Relaxed structures from a DFT study of gaseous FeCl2(CO); name: carbonyldichloroiron

They can include metastable forms and fragments. An ion may have rearranged or come apart. Learned potentials proposed many of the starting structures.

The neutral form of FeCl2(CO) (1 C, 2 Cl, 1 Fe and 1 O atoms, quintet), relaxed in ωB97X-D3(BJ):
5
pbc="F F F"
Fe -0.064 -0.806 -0.392
Cl 1.562 -0.773 -1.816
Cl -1.766 -1.7 0.595
C 0.093 1.137 0.563
O 0.175 2.141 1.05

The cation of FeCl2(CO) (1 C, 2 Cl, 1 Fe and 1 O atoms, charge +1, sextet), relaxed in ωB97X-D3(BJ):
5
pbc="F F F"
Fe -0.107 -0.709 -0.292
Cl 1.256 -1.241 -1.747
Cl -1.707 -1.725 0.524
C 0.202 1.329 0.547
O 0.356 2.346 0.968

The anion of FeCl2(CO) (1 C, 2 Cl, 1 Fe and 1 O atoms, charge -1, quartet), relaxed in ωB97X-D3(BJ):
5
pbc="F F F"
Fe -0.069 -0.457 -0.257
Cl 1.543 -1.098 -1.745
Cl -1.966 -1.652 0.188
C 0.17 1.104 0.625
O 0.323 2.104 1.189
